Relaxed structures from a DFT study of Ga on Si's site next to interstitial Cu in Si (Fd-3m)

They can include metastable forms, forms that only their symmetry keeps from distorting, and reference structures, such as a clean host or a free molecule. Many lattices were held, and may come from another functional. Learned potentials proposed many of the starting structures, and made any amorphous part.

A supercell with the defect (1 Cu, 1 Ga and 215 Si atoms), relaxed in r2SCAN:
217
Lattice="16.3327 0 0 0 0 16.3327 0 -16.3327 0" pbc="T T T"
Si 6.121 -15.65 0.683
Si 11.569 -15.648 0.684
Si 3.42 -12.908 0.684
Si 8.844 -12.928 0.683
Si 14.289 -12.933 0.68
Si 0.678 -10.207 0.683
Si 6.127 -10.202 0.684
Si 11.566 -10.207 0.683
Si 3.4 -7.485 0.683
Si 8.835 -7.493 0.686
Si 14.288 -7.486 0.682
Si 0.679 -4.759 0.684
Si 6.121 -4.762 0.683
Si 11.523 -4.804 0.709
Si 14.272 -2.056 0.706
Si 3.395 -2.038 0.681
Si 8.843 -2.04 0.681
Si 0.751 -15.575 0.759
Si 4.765 -14.287 2.045
Si 10.206 -14.289 2.043
Si 2.042 -11.564 2.045
Si 7.484 -11.566 2.044
Si 12.93 -11.57 2.04
Si 4.762 -8.844 2.044
Si 10.206 -8.847 2.044
Si 15.651 -8.845 2.043
Si 2.039 -6.123 2.043
Si 7.482 -6.123 2.044
Si 4.759 -3.399 2.041
Si 15.641 -3.411 2.047
Si 7.483 -0.677 2.043
Si 12.917 -0.686 2.046
Si 15.657 -14.262 2.07
Si 12.931 -6.131 2.053
Si 10.196 -3.396 2.054
Si 2.065 -0.669 2.07
Si 8.844 -15.65 3.405
Si 14.29 -15.653 3.4
Si 3.42 -15.649 3.426
Si 0.679 -12.908 3.426
Si 6.124 -12.927 3.406
Si 11.568 -12.929 3.404
Si 3.401 -10.204 3.406
Si 8.845 -10.207 3.405
Si 14.288 -10.207 3.404
Si 0.678 -7.484 3.405
Si 6.121 -7.484 3.405
Si 11.564 -7.489 3.409
Si 3.399 -4.761 3.404
Si 8.84 -4.764 3.409
Si 14.292 -4.768 3.414
Si 0.676 -2.039 3.4
Si 6.122 -2.04 3.404
Si 11.56 -2.035 3.414
Si 2.042 -14.286 4.768
Si 7.485 -14.288 4.766
Si 12.93 -14.292 4.762
Si 4.762 -11.567 4.765
Si 10.207 -11.568 4.764
Si 15.65 -11.554 4.778
Si 2.04 -8.844 4.766
Si 7.484 -8.845 4.765
Si 12.928 -8.847 4.766
Si 4.761 -6.122 4.764
Si 10.205 -6.123 4.766
Si 15.65 -6.128 4.77
Si 2.037 -3.399 4.762
Si 7.482 -3.401 4.766
Si 12.927 -3.401 4.765
Si 4.774 -0.678 4.777
Si 10.201 -0.678 4.77
Si 15.651 -0.678 4.763
Si 0.678 -15.65 6.126
Si 6.127 -15.649 6.132
Si 11.566 -15.65 6.126
Si 3.401 -12.927 6.129
Si 8.845 -12.928 6.126
Si 14.288 -12.929 6.126
Si 0.68 -10.201 6.132
Si 6.122 -10.206 6.127
Si 11.566 -10.207 6.126
Si 3.401 -7.484 6.126
Si 8.844 -7.485 6.127
Si 14.289 -7.487 6.128
Si 0.679 -4.762 6.126
Si 6.121 -4.763 6.126
Si 11.566 -4.762 6.126
Si 3.4 -2.04 6.126
Si 8.842 -2.04 6.128
Si 14.289 -2.04 6.125
Si 4.762 -14.288 7.488
Si 10.206 -14.288 7.486
Si 15.651 -14.289 7.486
Si 2.04 -11.566 7.488
Si 7.484 -11.567 7.487
Si 12.928 -11.566 7.485
Si 4.761 -8.845 7.487
Si 10.205 -8.845 7.487
Si 15.649 -8.845 7.486
Si 2.04 -6.123 7.486
Si 7.483 -6.123 7.487
Si 12.926 -6.123 7.486
Si 4.762 -3.4 7.486
Si 10.205 -3.402 7.486
Si 15.65 -3.4 7.485
Si 2.04 -0.677 7.486
Si 7.483 -0.679 7.486
Si 12.928 -0.678 7.485
Si 3.401 -15.65 8.849
Si 14.288 -15.651 8.847
Si 8.836 -15.647 8.841
Si 0.678 -12.928 8.848
Si 6.121 -12.928 8.849
Si 11.564 -12.925 8.845
Si 3.401 -10.207 8.849
Si 8.844 -10.206 8.848
Si 14.289 -10.204 8.846
Si 0.681 -7.491 8.842
Si 6.122 -7.485 8.848
Si 11.566 -7.485 8.848
Si 3.403 -4.764 8.845
Si 8.843 -4.762 8.848
Si 14.288 -4.762 8.846
Si 0.677 -2.04 8.847
Si 6.124 -2.04 8.846
Si 11.566 -2.04 8.846
Si 2.039 -14.289 10.209
Si 7.482 -14.288 10.209
Si 12.932 -14.279 10.201
Si 4.761 -11.568 10.21
Si 10.205 -11.566 10.209
Si 15.65 -11.561 10.204
Si 2.04 -8.846 10.209
Si 7.483 -8.846 10.209
Si 12.926 -8.846 10.209
Si 4.762 -6.123 10.209
Si 10.203 -6.125 10.206
Si 15.645 -6.139 10.193
Si 2.048 -3.396 10.202
Si 7.482 -3.402 10.209
Si 12.924 -3.405 10.209
Si 4.767 -0.679 10.204
Si 10.188 -0.683 10.192
Si 15.655 -0.673 10.209
Si 11.526 -15.625 11.532
Si 0.701 -4.8 11.532
Si 0.679 -15.648 11.573
Si 6.121 -15.65 11.571
Si 3.399 -12.929 11.572
Si 8.84 -12.924 11.569
Si 14.292 -12.918 11.564
Si 0.679 -10.207 11.571
Si 6.121 -10.207 11.571
Si 11.566 -10.207 11.57
Si 3.403 -7.488 11.569
Si 8.843 -7.485 11.571
Si 14.288 -7.487 11.571
Si 6.121 -4.763 11.57
Si 11.563 -4.765 11.568
Si 3.408 -2.036 11.566
Si 8.841 -2.04 11.571
Si 14.288 -2.039 11.565
Si 4.759 -14.291 12.933
Si 10.196 -14.278 12.935
Si 15.641 -14.284 12.92
Si 2.037 -11.57 12.933
Si 7.481 -11.566 12.931
Si 12.927 -11.566 12.931
Si 4.762 -8.847 12.931
Si 10.205 -8.846 12.93
Si 15.65 -8.847 12.932
Si 2.047 -6.129 12.935
Si 7.482 -6.124 12.93
Si 12.923 -6.123 12.927
Si 4.762 -3.401 12.931
Si 10.205 -3.405 12.927
Si 15.696 -3.437 12.893
Si 2.042 -0.685 12.922
Si 7.482 -0.679 12.932
Si 12.89 -0.632 12.893
Si 3.395 -15.652 14.295
Si 8.843 -15.651 14.292
Si 14.272 -15.626 14.277
Si 0.675 -12.933 14.294
Si 6.122 -12.929 14.293
Si 11.558 -12.917 14.297
Si 3.4 -10.207 14.293
Si 8.841 -10.204 14.293
Si 14.289 -10.208 14.293
Si 0.677 -7.486 14.293
Si 6.124 -7.487 14.293
Si 11.566 -7.487 14.293
Si 3.408 -4.768 14.296
Si 8.841 -4.763 14.293
Si 14.288 -4.767 14.294
Si 0.704 -2.055 14.278
Si 6.12 -2.04 14.293
Si 11.56 -2.041 14.293
Cu 14.356 -1.975 14.372
Si 12.916 -14.284 15.644
Si 10.186 -6.141 15.65
Si 2.043 -3.41 15.646
Si 2.064 -14.263 15.662
Si 7.483 -14.289 15.655
Si 4.774 -11.555 15.654
Si 10.2 -11.561 15.654
Si 15.65 -11.568 15.654
Si 2.04 -8.845 15.654
Si 7.482 -8.846 15.653
Si 12.928 -8.847 15.654
Si 4.767 -6.128 15.654
Si 15.655 -6.122 15.659
Si 7.482 -3.401 15.654
Si 12.886 -3.441 15.702
Si 4.76 -0.678 15.654
Si 10.207 -0.674 15.658
Ga 15.739 -0.589 15.739
